Relaxed structures from a DFT study of these cases:
- a single Ru adatom on bare TiC(100)
- a 2-atom Ru cluster on bare TiC(100)
- a 3-atom Ru cluster on bare TiC(100)
- a 4-atom Ru cluster on bare TiC(100)
- a 5-atom Ru cluster on bare TiC(100)
- a 6-atom Ru cluster on bare TiC(100)

They can include metastable forms and reference structures, such as a clean host or a free molecule. Learned potentials proposed many of the starting structures, and made any amorphous part.

A slab (C52Ru3Ti52, net moment 2.7 μB), relaxed in RPBE with the first 52 atoms held:
107
Lattice="11.0156 0 0 0 11.0156 0 0 0 25" pbc="T T F"
C 0 0 2
Ti 2.118 0.424 2
C 4.237 0.847 2
Ti 6.355 1.271 2
C 8.474 1.695 2
Ti 10.592 2.118 2
C 1.695 2.542 2
Ti 3.813 2.966 2
C 5.932 3.389 2
Ti 8.05 3.813 2
C 10.168 4.237 2
Ti 1.271 4.66 2
C 3.389 5.084 2
Ti 5.508 5.508 2
C 7.626 5.932 2
Ti 9.745 6.355 2
C 0.847 6.779 2
Ti 2.966 7.202 2
C 5.084 7.626 2
Ti 7.202 8.05 2
C 9.321 8.474 2
Ti 0.424 8.897 2
C 2.542 9.321 2
Ti 4.66 9.745 2
C 6.779 10.168 2
Ti 8.897 10.592 2
Ti 0 0 4.16
C 2.118 0.424 4.16
Ti 4.237 0.847 4.16
C 6.355 1.271 4.16
Ti 8.474 1.695 4.16
C 10.592 2.118 4.16
Ti 1.695 2.542 4.16
C 3.813 2.966 4.16
Ti 5.932 3.389 4.16
C 8.05 3.813 4.16
Ti 10.168 4.237 4.16
C 1.271 4.66 4.16
Ti 3.389 5.084 4.16
C 5.508 5.508 4.16
Ti 7.626 5.932 4.16
C 9.745 6.355 4.16
Ti 0.847 6.779 4.16
C 2.966 7.202 4.16
Ti 5.084 7.626 4.16
C 7.202 8.05 4.16
Ti 9.321 8.474 4.16
C 0.424 8.897 4.16
Ti 2.542 9.321 4.16
C 4.66 9.745 4.16
Ti 6.779 10.168 4.16
C 8.897 10.592 4.16
Ti 0.418 8.898 6.239
Ti 2.122 0.419 6.33
C 4.238 0.848 6.343
Ti 6.359 1.27 6.325
Ti 10.594 2.127 6.318
C 1.7 2.549 6.344
Ti 3.82 2.964 6.311
C 5.936 3.386 6.342
Ti 8.054 3.815 6.328
Ti 1.278 4.654 6.313
C 3.396 5.083 6.34
Ti 5.505 5.5 6.311
Ti 9.75 6.358 6.335
Ti 2.963 7.209 6.328
C 5.079 7.625 6.34
Ti 7.174 8.044 6.302
C 9.328 8.476 6.341
Ti 4.657 9.749 6.314
Ti 8.903 10.592 6.335
C 8.479 1.689 6.37
C 10.172 4.24 6.369
C 7.628 5.924 6.359
C 0.84 6.796 6.372
C 2.526 9.32 6.383
C 6.772 10.172 6.36
C 0.001 11.001 6.375
Ti 4.243 0.87 8.444
Ti 1.732 2.568 8.44
Ti 5.933 3.38 8.444
Ti 3.424 5.068 8.437
Ti 5.072 7.61 8.44
Ti 9.124 8.437 8.427
Ti 0.085 0.128 8.491
Ti 8.467 1.721 8.476
Ti 10.184 4.215 8.477
Ti 7.578 5.896 8.461
Ti 0.966 6.697 8.485
C 7.141 8.037 8.539
Ti 2.62 9.34 8.504
Ti 6.719 10.181 8.462
C 2.144 0.439 8.574
C 6.349 1.276 8.572
C 10.621 2.135 8.582
C 3.826 2.965 8.565
C 8.049 3.797 8.576
C 1.302 4.667 8.572
C 5.51 5.5 8.569
C 2.987 7.2 8.571
C 4.634 9.743 8.585
C 9.723 6.338 8.74
C 8.866 10.598 8.741
C 0.279 8.871 9.393
Ru 10.384 7.394 10.37
Ru 9.887 9.884 10.37
Ru 10.11 8.634 12.462

A slab (C52Ru3Ti52, net moment 2.3 μB), relaxed in PBEsol with the first 52 atoms held:
107
Lattice="11.0156 0 0 0 11.0156 0 0 0 25" pbc="T T F"
C 0 0 2
Ti 2.118 0.424 2
C 4.237 0.847 2
Ti 6.355 1.271 2
C 8.474 1.695 2
Ti 10.592 2.118 2
C 1.695 2.542 2
Ti 3.813 2.966 2
C 5.932 3.389 2
Ti 8.05 3.813 2
C 10.168 4.237 2
Ti 1.271 4.66 2
C 3.389 5.084 2
Ti 5.508 5.508 2
C 7.626 5.932 2
Ti 9.745 6.355 2
C 0.847 6.779 2
Ti 2.966 7.202 2
C 5.084 7.626 2
Ti 7.202 8.05 2
C 9.321 8.474 2
Ti 0.424 8.897 2
C 2.542 9.321 2
Ti 4.66 9.745 2
C 6.779 10.168 2
Ti 8.897 10.592 2
Ti 0 0 4.16
C 2.118 0.424 4.16
Ti 4.237 0.847 4.16
C 6.355 1.271 4.16
Ti 8.474 1.695 4.16
C 10.592 2.118 4.16
Ti 1.695 2.542 4.16
C 3.813 2.966 4.16
Ti 5.932 3.389 4.16
C 8.05 3.813 4.16
Ti 10.168 4.237 4.16
C 1.271 4.66 4.16
Ti 3.389 5.084 4.16
C 5.508 5.508 4.16
Ti 7.626 5.932 4.16
C 9.745 6.355 4.16
Ti 0.847 6.779 4.16
C 2.966 7.202 4.16
Ti 5.084 7.626 4.16
C 7.202 8.05 4.16
Ti 9.321 8.474 4.16
C 0.424 8.897 4.16
Ti 2.542 9.321 4.16
C 4.66 9.745 4.16
Ti 6.779 10.168 4.16
C 8.897 10.592 4.16
Ti 0.417 8.898 6.216
Ti 2.126 0.421 6.278
C 4.24 0.849 6.29
Ti 6.36 1.271 6.277
C 8.48 1.691 6.315
Ti 10.595 2.132 6.27
C 1.702 2.549 6.29
Ti 3.823 2.964 6.265
C 5.937 3.386 6.289
Ti 8.054 3.815 6.28
C 10.174 4.24 6.314
Ti 1.281 4.651 6.265
C 3.398 5.082 6.286
Ti 5.505 5.499 6.265
C 7.626 5.923 6.304
Ti 9.749 6.354 6.288
C 0.841 6.795 6.313
Ti 2.966 7.208 6.277
C 5.077 7.624 6.286
Ti 7.165 8.042 6.25
C 9.325 8.476 6.275
C 2.527 9.32 6.327
Ti 4.657 9.749 6.267
C 6.771 10.172 6.305
Ti 8.9 10.596 6.289
C 0.003 11.003 6.316
Ti 4.248 0.868 8.348
Ti 1.737 2.569 8.344
Ti 5.936 3.38 8.348
Ti 3.427 5.065 8.342
Ti 5.069 7.61 8.345
Ti 9.103 8.432 8.306
Ti 0.101 0.143 8.384
Ti 8.472 1.723 8.38
Ti 10.188 4.218 8.381
Ti 7.574 5.897 8.365
Ti 0.985 6.691 8.378
C 7.13 8.034 8.432
Ti 2.621 9.341 8.401
Ti 6.717 10.179 8.365
C 2.155 0.445 8.467
C 6.352 1.277 8.465
C 10.625 2.144 8.47
C 3.831 2.964 8.457
C 8.052 3.796 8.468
C 1.31 4.663 8.463
C 5.511 5.499 8.46
C 2.996 7.198 8.464
C 4.636 9.744 8.473
C 9.719 6.341 8.605
C 8.863 10.597 8.608
C 0.277 8.87 9.139
Ru 10.397 7.415 10.167
Ru 9.908 9.872 10.165
Ru 10.007 8.616 12.177

A slab (C52Ru4Ti52, net moment 5.9 μB), relaxed in r2SCAN+rVV10 with the first 52 atoms held:
108
Lattice="11.0156 0 0 0 11.0156 0 0 0 25" pbc="T T F"
C 0 0 2
Ti 2.118 0.424 2
C 4.237 0.847 2
Ti 6.355 1.271 2
C 8.474 1.695 2
Ti 10.592 2.118 2
C 1.695 2.542 2
Ti 3.813 2.966 2
C 5.932 3.389 2
Ti 8.05 3.813 2
C 10.168 4.237 2
Ti 1.271 4.66 2
C 3.389 5.084 2
Ti 5.508 5.508 2
C 7.626 5.932 2
Ti 9.745 6.355 2
C 0.847 6.779 2
Ti 2.966 7.202 2
C 5.084 7.626 2
Ti 7.202 8.05 2
C 9.321 8.474 2
Ti 0.424 8.897 2
C 2.542 9.321 2
Ti 4.66 9.745 2
C 6.779 10.168 2
Ti 8.897 10.592 2
Ti 0 0 4.16
C 2.118 0.424 4.16
Ti 4.237 0.847 4.16
C 6.355 1.271 4.16
Ti 8.474 1.695 4.16
C 10.592 2.118 4.16
Ti 1.695 2.542 4.16
C 3.813 2.966 4.16
Ti 5.932 3.389 4.16
C 8.05 3.813 4.16
Ti 10.168 4.237 4.16
C 1.271 4.66 4.16
Ti 3.389 5.084 4.16
C 5.508 5.508 4.16
Ti 7.626 5.932 4.16
C 9.745 6.355 4.16
Ti 0.847 6.779 4.16
C 2.966 7.202 4.16
Ti 5.084 7.626 4.16
C 7.202 8.05 4.16
Ti 9.321 8.474 4.16
C 0.424 8.897 4.16
Ti 2.542 9.321 4.16
C 4.66 9.745 4.16
Ti 6.779 10.168 4.16
C 8.897 10.592 4.16
C 11.005 0.004 6.331
Ti 2.116 0.432 6.307
C 4.241 0.858 6.331
Ti 6.362 1.276 6.285
C 8.469 1.697 6.314
Ti 10.587 2.125 6.285
C 1.692 2.543 6.329
Ti 3.816 2.969 6.286
C 5.934 3.394 6.314
Ti 8.05 3.813 6.285
C 10.166 4.232 6.314
Ti 1.268 4.657 6.286
C 3.392 5.083 6.329
Ti 5.513 5.501 6.285
C 7.631 5.929 6.314
Ti 9.738 6.35 6.285
C 0.843 6.768 6.331
Ti 2.967 7.194 6.307
C 5.095 7.622 6.331
Ti 7.206 8.047 6.286
C 9.32 8.471 6.329
Ti 0.416 8.895 6.307
C 2.542 9.321 6.287
Ti 4.668 9.746 6.307
C 6.78 10.171 6.329
Ti 8.893 10.594 6.286
Ti 2.542 9.321 8.35
Ti 10.931 0.057 8.404
Ti 4.294 0.932 8.404
Ti 8.46 1.716 8.389
Ti 1.676 2.588 8.405
Ti 5.952 3.403 8.389
Ti 10.147 4.223 8.389
Ti 3.408 5.038 8.405
Ti 7.639 5.91 8.389
Ti 0.79 6.694 8.404
Ti 5.168 7.569 8.404
Ti 9.274 8.455 8.405
Ti 6.825 10.187 8.405
C 2.111 0.449 8.544
C 6.358 1.288 8.508
C 10.575 2.121 8.508
C 3.823 2.983 8.506
C 8.05 3.813 8.497
C 1.261 4.643 8.506
C 5.525 5.505 8.508
C 9.742 6.338 8.508
C 2.973 7.177 8.544
C 7.22 8.04 8.506
C 0.398 8.889 8.544
C 4.686 9.752 8.544
C 8.88 10.602 8.506
Ru 2.874 7.667 10.409
Ru 0.888 8.989 10.409
Ru 4.196 9.653 10.409
Ru 2.21 10.975 10.409

A slab (C52Ru4Ti52, net moment 3 μB), relaxed in r2SCAN+rVV10 with the first 52 atoms held:
108
Lattice="11.0156 0 0 0 11.0156 0 0 0 25" pbc="T T F"
C 0 0 2
Ti 2.118 0.424 2
C 4.237 0.847 2
Ti 6.355 1.271 2
C 8.474 1.695 2
Ti 10.592 2.118 2
C 1.695 2.542 2
Ti 3.813 2.966 2
C 5.932 3.389 2
Ti 8.05 3.813 2
C 10.168 4.237 2
Ti 1.271 4.66 2
C 3.389 5.084 2
Ti 5.508 5.508 2
C 7.626 5.932 2
Ti 9.745 6.355 2
C 0.847 6.779 2
Ti 2.966 7.202 2
C 5.084 7.626 2
Ti 7.202 8.05 2
C 9.321 8.474 2
Ti 0.424 8.897 2
C 2.542 9.321 2
Ti 4.66 9.745 2
C 6.779 10.168 2
Ti 8.897 10.592 2
Ti 0 0 4.16
C 2.118 0.424 4.16
Ti 4.237 0.847 4.16
C 6.355 1.271 4.16
Ti 8.474 1.695 4.16
C 10.592 2.118 4.16
Ti 1.695 2.542 4.16
C 3.813 2.966 4.16
Ti 5.932 3.389 4.16
C 8.05 3.813 4.16
Ti 10.168 4.237 4.16
C 1.271 4.66 4.16
Ti 3.389 5.084 4.16
C 5.508 5.508 4.16
Ti 7.626 5.932 4.16
C 9.745 6.355 4.16
Ti 0.847 6.779 4.16
C 2.966 7.202 4.16
Ti 5.084 7.626 4.16
C 7.202 8.05 4.16
Ti 9.321 8.474 4.16
C 0.424 8.897 4.16
Ti 2.542 9.321 4.16
C 4.66 9.745 4.16
Ti 6.779 10.168 4.16
C 8.897 10.592 4.16
Ti 6.357 1.27 6.222
Ti 2.113 0.416 6.284
C 4.254 0.849 6.336
C 8.465 1.695 6.32
Ti 10.615 2.123 6.281
C 1.704 2.54 6.335
Ti 3.821 2.952 6.316
C 5.937 3.378 6.319
Ti 8.051 3.812 6.295
C 10.168 4.242 6.335
Ti 1.279 4.663 6.294
C 3.384 5.081 6.327
Ti 5.501 5.528 6.277
C 7.629 5.936 6.333
Ti 9.744 6.354 6.298
C 0.845 6.779 6.316
Ti 2.956 7.202 6.283
C 5.081 7.623 6.313
Ti 7.204 8.046 6.284
C 9.316 8.481 6.336
Ti 0.417 8.896 6.294
C 2.537 9.316 6.314
Ti 4.659 9.745 6.297
C 6.775 10.185 6.336
Ti 8.883 10.593 6.317
C 0.004 11.013 6.331
Ti 4.14 0.75 8.441
Ti 8.652 1.718 8.388
Ti 1.692 2.543 8.412
Ti 5.89 3.557 8.384
Ti 10.217 4.269 8.412
Ti 3.359 5.116 8.405
Ti 7.633 5.982 8.412
Ti 0.842 6.785 8.392
Ti 5.053 7.612 8.385
Ti 9.333 8.461 8.413
Ti 2.523 9.285 8.386
Ti 6.727 10.043 8.441
Ti 0.039 10.996 8.407
C 2.124 0.399 8.514
C 10.637 2.124 8.492
C 1.268 4.666 8.506
C 5.496 5.539 8.484
C 9.748 6.37 8.504
C 2.955 7.198 8.5
C 7.184 8.045 8.516
C 0.423 8.889 8.501
C 4.639 9.715 8.487
C 3.811 2.978 8.624
C 8.913 10.591 8.625
C 8.071 3.844 8.665
C 6.368 1.288 9.327
Ru 7.808 0.292 10.319
Ru 4.895 2.237 10.318
Ru 7.374 2.794 10.255
Ru 6.25 1.113 12.003

A slab (C52Ru4Ti52, net moment 3.6 μB), relaxed in r2SCAN+rVV10 with the first 52 atoms held:
108
Lattice="11.0156 0 0 0 11.0156 0 0 0 25" pbc="T T F"
C 0 0 2
Ti 2.118 0.424 2
C 4.237 0.847 2
Ti 6.355 1.271 2
C 8.474 1.695 2
Ti 10.592 2.118 2
C 1.695 2.542 2
Ti 3.813 2.966 2
C 5.932 3.389 2
Ti 8.05 3.813 2
C 10.168 4.237 2
Ti 1.271 4.66 2
C 3.389 5.084 2
Ti 5.508 5.508 2
C 7.626 5.932 2
Ti 9.745 6.355 2
C 0.847 6.779 2
Ti 2.966 7.202 2
C 5.084 7.626 2
Ti 7.202 8.05 2
C 9.321 8.474 2
Ti 0.424 8.897 2
C 2.542 9.321 2
Ti 4.66 9.745 2
C 6.779 10.168 2
Ti 8.897 10.592 2
Ti 0 0 4.16
C 2.118 0.424 4.16
Ti 4.237 0.847 4.16
C 6.355 1.271 4.16
Ti 8.474 1.695 4.16
C 10.592 2.118 4.16
Ti 1.695 2.542 4.16
C 3.813 2.966 4.16
Ti 5.932 3.389 4.16
C 8.05 3.813 4.16
Ti 10.168 4.237 4.16
C 1.271 4.66 4.16
Ti 3.389 5.084 4.16
C 5.508 5.508 4.16
Ti 7.626 5.932 4.16
C 9.745 6.355 4.16
Ti 0.847 6.779 4.16
C 2.966 7.202 4.16
Ti 5.084 7.626 4.16
C 7.202 8.05 4.16
Ti 9.321 8.474 4.16
C 0.424 8.897 4.16
Ti 2.542 9.321 4.16
C 4.66 9.745 4.16
Ti 6.779 10.168 4.16
C 8.897 10.592 4.16
Ti 1.266 4.661 6.213
Ti 2.13 0.416 6.283
C 4.243 0.845 6.317
Ti 6.354 1.265 6.291
C 8.471 1.684 6.335
Ti 10.603 2.117 6.314
C 1.696 2.556 6.333
Ti 3.805 2.975 6.307
C 5.921 3.388 6.323
Ti 8.021 3.808 6.302
C 10.178 4.24 6.264
Ti 5.506 5.512 6.294
C 7.612 5.938 6.337
Ti 9.754 6.362 6.314
C 0.854 6.768 6.333
Ti 2.963 7.191 6.308
C 5.085 7.626 6.321
Ti 7.203 8.048 6.298
C 9.325 8.475 6.332
Ti 0.429 8.907 6.285
C 2.547 9.326 6.317
Ti 4.666 9.742 6.287
C 6.782 10.166 6.318
Ti 8.898 10.595 6.297
C 0.006 11.014 6.329
C 3.369 5.082 6.359
Ti 10.038 4.213 8.3
Ti 4.264 0.827 8.389
Ti 8.444 1.635 8.434
Ti 1.785 2.447 8.431
Ti 5.901 3.369 8.401
Ti 7.573 5.975 8.437
Ti 0.896 6.902 8.435
Ti 5.081 7.65 8.396
Ti 9.32 8.509 8.404
Ti 2.571 9.341 8.389
Ti 6.777 10.156 8.395
Ti 0.023 10.986 8.406
C 2.147 0.423 8.502
C 6.356 1.258 8.511
C 3.822 2.966 8.509
C 7.994 3.804 8.473
Ti 3.457 5.106 8.465
C 5.469 5.51 8.53
C 2.976 7.206 8.511
C 7.199 8.053 8.505
C 0.448 8.913 8.506
C 4.669 9.74 8.497
C 8.902 10.584 8.505
C 10.625 2.098 8.561
C 9.758 6.388 8.559
C 1.051 4.622 9.32
Ru 0.019 3.145 10.248
Ru 10.541 5.582 10.251
Ru 8.391 3.889 10.45
Ru 9.895 4.186 12.239

A slab (C52Ru4Ti52, net moment 6.3 μB), relaxed in r2SCAN+rVV10 with the first 52 atoms held:
108
Lattice="11.0156 0 0 0 11.0156 0 0 0 25" pbc="T T F"
C 0 0 2
Ti 2.118 0.424 2
C 4.237 0.847 2
Ti 6.355 1.271 2
C 8.474 1.695 2
Ti 10.592 2.118 2
C 1.695 2.542 2
Ti 3.813 2.966 2
C 5.932 3.389 2
Ti 8.05 3.813 2
C 10.168 4.237 2
Ti 1.271 4.66 2
C 3.389 5.084 2
Ti 5.508 5.508 2
C 7.626 5.932 2
Ti 9.745 6.355 2
C 0.847 6.779 2
Ti 2.966 7.202 2
C 5.084 7.626 2
Ti 7.202 8.05 2
C 9.321 8.474 2
Ti 0.424 8.897 2
C 2.542 9.321 2
Ti 4.66 9.745 2
C 6.779 10.168 2
Ti 8.897 10.592 2
Ti 0 0 4.16
C 2.118 0.424 4.16
Ti 4.237 0.847 4.16
C 6.355 1.271 4.16
Ti 8.474 1.695 4.16
C 10.592 2.118 4.16
Ti 1.695 2.542 4.16
C 3.813 2.966 4.16
Ti 5.932 3.389 4.16
C 8.05 3.813 4.16
Ti 10.168 4.237 4.16
C 1.271 4.66 4.16
Ti 3.389 5.084 4.16
C 5.508 5.508 4.16
Ti 7.626 5.932 4.16
C 9.745 6.355 4.16
Ti 0.847 6.779 4.16
C 2.966 7.202 4.16
Ti 5.084 7.626 4.16
C 7.202 8.05 4.16
Ti 9.321 8.474 4.16
C 0.424 8.897 4.16
Ti 2.542 9.321 4.16
C 4.66 9.745 4.16
Ti 6.779 10.168 4.16
C 8.897 10.592 4.16
Ti 2.119 0.415 6.29
C 4.241 0.845 6.327
Ti 6.359 1.272 6.292
C 8.477 1.696 6.321
Ti 10.586 2.112 6.284
C 1.689 2.518 6.309
Ti 3.812 2.957 6.309
C 5.927 3.395 6.344
Ti 8.04 3.817 6.292
C 10.151 4.235 6.315
Ti 1.25 4.655 6.305
C 3.379 5.083 6.283
Ti 5.499 5.514 6.312
C 7.619 5.938 6.33
Ti 9.739 6.364 6.29
Ti 2.973 7.196 6.292
C 5.085 7.636 6.302
Ti 7.215 8.06 6.28
C 9.323 8.476 6.316
Ti 0.433 8.89 6.304
C 2.548 9.305 6.338
Ti 4.665 9.752 6.282
C 6.786 10.179 6.311
Ti 8.905 10.596 6.29
C 0.001 11.012 6.324
C 0.849 6.782 6.351
Ti 4.261 0.799 8.406
Ti 8.476 1.687 8.4
Ti 1.663 2.428 8.395
Ti 5.979 3.373 8.428
Ti 10.082 4.238 8.379
Ti 3.305 5.054 8.351
Ti 7.629 5.967 8.408
Ti 5.141 7.725 8.359
Ti 9.313 8.49 8.392
Ti 2.553 9.33 8.423
Ti 6.805 10.188 8.384
Ti 11.006 10.993 8.402
C 2.12 0.38 8.505
C 6.37 1.282 8.509
C 8.031 3.817 8.498
C 1.199 4.652 8.456
C 9.726 6.366 8.515
Ti 0.792 6.813 8.454
C 7.221 8.088 8.486
C 0.429 8.884 8.509
C 4.682 9.774 8.485
C 8.905 10.594 8.5
C 10.593 2.11 8.556
C 3.813 2.929 8.55
C 5.51 5.551 8.588
C 3.042 7.175 8.7
Ru 4.35 6.097 10.226
Ru 1.19 4.182 10.318
Ru 3.592 3.471 10.419
Ru 2.542 5.548 11.62

A slab (C52Ru4Ti52, net moment 6.3 μB), relaxed in r2SCAN+rVV10 with the first 52 atoms held:
108
Lattice="11.0156 0 0 0 11.0156 0 0 0 25" pbc="T T F"
C 0 0 2
Ti 2.118 0.424 2
C 4.237 0.847 2
Ti 6.355 1.271 2
C 8.474 1.695 2
Ti 10.592 2.118 2
C 1.695 2.542 2
Ti 3.813 2.966 2
C 5.932 3.389 2
Ti 8.05 3.813 2
C 10.168 4.237 2
Ti 1.271 4.66 2
C 3.389 5.084 2
Ti 5.508 5.508 2
C 7.626 5.932 2
Ti 9.745 6.355 2
C 0.847 6.779 2
Ti 2.966 7.202 2
C 5.084 7.626 2
Ti 7.202 8.05 2
C 9.321 8.474 2
Ti 0.424 8.897 2
C 2.542 9.321 2
Ti 4.66 9.745 2
C 6.779 10.168 2
Ti 8.897 10.592 2
Ti 0 0 4.16
C 2.118 0.424 4.16
Ti 4.237 0.847 4.16
C 6.355 1.271 4.16
Ti 8.474 1.695 4.16
C 10.592 2.118 4.16
Ti 1.695 2.542 4.16
C 3.813 2.966 4.16
Ti 5.932 3.389 4.16
C 8.05 3.813 4.16
Ti 10.168 4.237 4.16
C 1.271 4.66 4.16
Ti 3.389 5.084 4.16
C 5.508 5.508 4.16
Ti 7.626 5.932 4.16
C 9.745 6.355 4.16
Ti 0.847 6.779 4.16
C 2.966 7.202 4.16
Ti 5.084 7.626 4.16
C 7.202 8.05 4.16
Ti 9.321 8.474 4.16
C 0.424 8.897 4.16
Ti 2.542 9.321 4.16
C 4.66 9.745 4.16
Ti 6.779 10.168 4.16
C 8.897 10.592 4.16
Ti 2.11 0.423 6.289
C 4.212 0.853 6.308
Ti 6.35 1.293 6.305
Ti 10.586 2.109 6.304
C 1.691 2.541 6.324
Ti 3.807 2.971 6.284
C 5.93 3.406 6.315
Ti 8.059 3.819 6.29
C 10.17 4.235 6.316
Ti 1.276 4.652 6.29
C 3.391 5.08 6.322
Ti 5.512 5.518 6.293
C 7.633 5.939 6.33
Ti 9.755 6.342 6.28
C 0.858 6.771 6.311
Ti 2.967 7.198 6.292
C 5.09 7.63 6.344
Ti 7.208 8.059 6.311
C 9.33 8.473 6.303
Ti 0.431 8.892 6.282
C 2.539 9.316 6.326
Ti 4.651 9.746 6.309
C 6.778 10.179 6.282
Ti 8.89 10.585 6.294
C 11 11.01 6.338
C 8.477 1.694 6.351
Ti 4.12 0.876 8.393
Ti 1.671 2.551 8.403
Ti 5.934 3.476 8.38
Ti 10.185 4.244 8.392
Ti 3.382 5.081 8.4
Ti 7.662 5.929 8.408
Ti 0.867 6.752 8.384
Ti 5.068 7.579 8.428
Ti 9.42 8.414 8.36
Ti 2.494 9.295 8.406
Ti 6.744 10.256 8.351
Ti 0.008 11.004 8.422
C 2.075 0.421 8.505
C 6.349 1.345 8.46
Ti 8.509 1.751 8.453
C 10.58 2.113 8.508
C 8.062 3.833 8.515
C 1.274 4.652 8.5
C 5.513 5.527 8.498
C 9.782 6.336 8.486
C 2.977 7.187 8.509
C 0.454 8.875 8.485
C 4.622 9.744 8.547
C 3.806 2.963 8.558
C 7.248 8.05 8.598
C 8.871 10.517 8.702
Ru 7.798 9.239 10.222
Ru 5.857 1.349 10.316
Ru 5.16 9.953 10.417
Ru 7.204 0.001 11.64

A slab (C52Ru4Ti52, net moment 4.9 μB), relaxed in RPBE with the first 52 atoms held:
108
Lattice="11.0156 0 0 0 11.0156 0 0 0 25" pbc="T T F"
C 0 0 2
Ti 2.118 0.424 2
C 4.237 0.847 2
Ti 6.355 1.271 2
C 8.474 1.695 2
Ti 10.592 2.118 2
C 1.695 2.542 2
Ti 3.813 2.966 2
C 5.932 3.389 2
Ti 8.05 3.813 2
C 10.168 4.237 2
Ti 1.271 4.66 2
C 3.389 5.084 2
Ti 5.508 5.508 2
C 7.626 5.932 2
Ti 9.745 6.355 2
C 0.847 6.779 2
Ti 2.966 7.202 2
C 5.084 7.626 2
Ti 7.202 8.05 2
C 9.321 8.474 2
Ti 0.424 8.897 2
C 2.542 9.321 2
Ti 4.66 9.745 2
C 6.779 10.168 2
Ti 8.897 10.592 2
Ti 0 0 4.16
C 2.118 0.424 4.16
Ti 4.237 0.847 4.16
C 6.355 1.271 4.16
Ti 8.474 1.695 4.16
C 10.592 2.118 4.16
Ti 1.695 2.542 4.16
C 3.813 2.966 4.16
Ti 5.932 3.389 4.16
C 8.05 3.813 4.16
Ti 10.168 4.237 4.16
C 1.271 4.66 4.16
Ti 3.389 5.084 4.16
C 5.508 5.508 4.16
Ti 7.626 5.932 4.16
C 9.745 6.355 4.16
Ti 0.847 6.779 4.16
C 2.966 7.202 4.16
Ti 5.084 7.626 4.16
C 7.202 8.05 4.16
Ti 9.321 8.474 4.16
C 0.424 8.897 4.16
Ti 2.542 9.321 4.16
C 4.66 9.745 4.16
Ti 6.779 10.168 4.16
C 8.897 10.592 4.16
Ti 2.117 0.431 6.332
Ti 6.361 1.275 6.311
C 8.47 1.697 6.34
Ti 10.588 2.124 6.311
Ti 3.815 2.968 6.311
C 5.934 3.393 6.34
Ti 8.05 3.813 6.31
C 10.166 4.233 6.34
Ti 1.269 4.658 6.311
Ti 5.512 5.502 6.311
C 7.63 5.929 6.34
Ti 9.739 6.351 6.311
Ti 2.967 7.195 6.332
Ti 7.205 8.048 6.311
Ti 0.417 8.896 6.332
C 2.542 9.321 6.324
Ti 4.667 9.746 6.332
Ti 8.895 10.594 6.311
C 11.007 0.004 6.361
C 4.24 0.856 6.361
C 1.692 2.543 6.356
C 3.392 5.083 6.356
C 0.844 6.771 6.361
C 5.092 7.623 6.361
C 9.32 8.471 6.356
C 6.78 10.171 6.356
Ti 8.462 1.716 8.441
Ti 5.953 3.401 8.441
Ti 10.147 4.225 8.441
Ti 7.638 5.91 8.441
Ti 2.542 9.321 8.424
Ti 10.933 0.057 8.458
Ti 4.294 0.93 8.458
Ti 1.676 2.591 8.455
Ti 3.408 5.035 8.455
Ti 0.79 6.696 8.458
Ti 5.167 7.569 8.458
Ti 9.272 8.455 8.455
Ti 6.828 10.187 8.455
C 2.111 0.451 8.627
C 6.36 1.288 8.579
C 10.575 2.124 8.579
C 3.824 2.983 8.577
C 8.05 3.813 8.567
C 1.26 4.643 8.577
C 5.525 5.503 8.579
C 9.739 6.338 8.579
C 2.974 7.175 8.627
C 7.22 8.039 8.577
C 0.396 8.889 8.627
C 4.688 9.752 8.627
C 8.88 10.603 8.577
Ru 2.876 7.653 10.505
Ru 0.874 8.987 10.506
Ru 4.21 9.655 10.505
Ru 2.208 10.989 10.506
